Relaxed structures: CaZrFe4Si4

In CaZrFe4Si4, one Si atom in 16 (5-fold site) was replaced by Al, Zn or Ge. All runs used one cell of 40 atoms, in which the atoms and the lattice relaxed.

Al substituting for Si (5-fold site) in CaZrFe4Si4 (P4/mmm), 1 in 16, spin-polarized, relaxed in PBEsol (doubtful):
{"group": "I4mm", "cell": {"a": 7.654, "c": 19.39}, "sites": [["Al", "2a", 0, 0, 0.1899], ["Ca", "2a", 0, 0, 0.0004], ["Ca", "2a", 0, 0, 0.4994], ["Ca", "4b", 0, 0.5, 0.4987], ["Fe", "8d", 0, 0.2493, 0.8707], ["Fe", "8d", 0, 0.251, 0.3713], ["Fe", "8d", 0, 0.2516, 0.6293], ["Fe", "8d", 0, 0.2565, 0.1272], ["Si", "2a", 0, 0, 0.3142], ["Si", "2a", 0, 0, 0.688], ["Si", "2a", 0, 0, 0.8113], ["Si", "4b", 0, 0.5, 0.1903], ["Si", "4b", 0, 0.5, 0.3124], ["Si", "8c", 0.2487, 0.2487, 0.5662], ["Si", "8c", 0.2498, 0.2498, 0.9325], ["Zr", "8c", 0.2475, 0.2475, 0.7513]]}

Al substituting for Si (5-fold site) in CaZrFe4Si4 (P4/mmm), 1 in 16, spin-polarized, relaxed in r2SCAN (doubtful):
{"group": "I4mm", "cell": {"a": 7.557, "c": 21.137}, "sites": [["Al", "2a", 0, 0, 0.1939], ["Ca", "2a", 0, 0, 0.0008], ["Ca", "2a", 0, 0, 0.4997], ["Ca", "4b", 0, 0.5, 0.4997], ["Fe", "8d", 0, 0.2489, 0.6277], ["Fe", "8d", 0, 0.2497, 0.8726], ["Fe", "8d", 0, 0.2505, 0.3728], ["Fe", "8d", 0, 0.2569, 0.1259], ["Si", "2a", 0, 0, 0.3056], ["Si", "2a", 0, 0, 0.6955], ["Si", "2a", 0, 0, 0.805], ["Si", "4b", 0, 0.5, 0.1956], ["Si", "4b", 0, 0.5, 0.3051], ["Si", "8c", 0.2493, 0.2493, 0.5582], ["Si", "8c", 0.2498, 0.2498, 0.4415], ["Zr", "8c", 0.2481, 0.2481, 0.7509]]}

Zn substituting for Si (5-fold site) in CaZrFe4Si4 (P4/mmm), 1 in 16, spin-polarized, relaxed in PBEsol:
{"group": "I4mm", "cell": {"a": 7.636, "c": 19.428}, "sites": [["Ca", "2a", 0, 0, 0.4984], ["Ca", "2a", 0, 0, 0.9985], ["Ca", "4b", 0, 0.5, 0.4991], ["Fe", "8d", 0, 0.2445, 0.1279], ["Fe", "8d", 0, 0.2487, 0.8699], ["Fe", "8d", 0, 0.253, 0.6287], ["Fe", "8d", 0, 0.2543, 0.3718], ["Si", "2a", 0, 0, 0.3184], ["Si", "2a", 0, 0, 0.6862], ["Si", "2a", 0, 0, 0.8098], ["Si", "4b", 0, 0.5, 0.1887], ["Si", "4b", 0, 0.5, 0.3111], ["Si", "8c", 0.2472, 0.2472, 0.5651], ["Si", "8c", 0.2497, 0.2497, 0.9322], ["Zn", "2a", 0, 0, 0.2015], ["Zr", "8c", 0.2474, 0.2474, 0.7519]]}

Zn substituting for Si (5-fold site) in CaZrFe4Si4 (P4/mmm), 1 in 16, spin-polarized, relaxed in r2SCAN (doubtful):
{"group": "I4mm", "cell": {"a": 7.548, "c": 21.121}, "sites": [["Ca", "2a", 0, 0, 0.0005], ["Ca", "2a", 0, 0, 0.4998], ["Ca", "4b", 0, 0.5, 0.4998], ["Fe", "8d", 0, 0.2497, 0.6276], ["Fe", "8d", 0, 0.25, 0.8725], ["Fe", "8d", 0, 0.2503, 0.3726], ["Fe", "8d", 0, 0.2525, 0.1262], ["Si", "2a", 0, 0, 0.3052], ["Si", "2a", 0, 0, 0.6953], ["Si", "2a", 0, 0, 0.805], ["Si", "4b", 0, 0.5, 0.1952], ["Si", "4b", 0, 0.5, 0.3048], ["Si", "8c", 0.2492, 0.2492, 0.5583], ["Si", "8c", 0.2498, 0.2498, 0.4413], ["Zn", "2a", 0, 0, 0.1976], ["Zr", "8c", 0.2475, 0.2475, 0.7508]]}

Ge substituting for Si (5-fold site) in CaZrFe4Si4 (P4/mmm), 1 in 16, spin-polarized, relaxed in PBEsol (doubtful):
{"group": "I4mm", "cell": {"a": 7.685, "c": 19.183}, "sites": [["Ca", "2a", 0, 0, 0.4994], ["Ca", "2a", 0, 0, 0.9994], ["Ca", "4b", 0, 0.5, 0.4995], ["Fe", "8d", 0, 0.25, 0.8701], ["Fe", "8d", 0, 0.2505, 0.6293], ["Fe", "8d", 0, 0.2519, 0.1284], ["Fe", "8d", 0, 0.2522, 0.3709], ["Ge", "2a", 0, 0, 0.1919], ["Si", "2a", 0, 0, 0.3165], ["Si", "2a", 0, 0, 0.6875], ["Si", "2a", 0, 0, 0.812], ["Si", "4b", 0, 0.5, 0.188], ["Si", "4b", 0, 0.5, 0.3118], ["Si", "8c", 0.2494, 0.2494, 0.5673], ["Si", "8c", 0.2497, 0.2497, 0.9317], ["Zr", "8c", 0.2477, 0.2477, 0.7509]]}

Ge substituting for Si (5-fold site) in CaZrFe4Si4 (P4/mmm), 1 in 16, spin-polarized, relaxed in r2SCAN (doubtful):
{"group": "I4mm", "cell": {"a": 7.564, "c": 21.078}, "sites": [["Ca", "2a", 0, 0, 0.0001], ["Ca", "2a", 0, 0, 0.4997], ["Ca", "4b", 0, 0.5, 0.4998], ["Fe", "8d", 0, 0.2491, 0.6278], ["Fe", "8d", 0, 0.25, 0.8724], ["Fe", "8d", 0, 0.2514, 0.3725], ["Fe", "8d", 0, 0.2547, 0.1263], ["Ge", "2a", 0, 0, 0.1956], ["Si", "2a", 0, 0, 0.307], ["Si", "2a", 0, 0, 0.6955], ["Si", "2a", 0, 0, 0.8053], ["Si", "4b", 0, 0.5, 0.1953], ["Si", "4b", 0, 0.5, 0.3049], ["Si", "8c", 0.2495, 0.2495, 0.5582], ["Si", "8c", 0.2499, 0.2499, 0.4414], ["Zr", "8c", 0.248, 0.248, 0.7507]]}
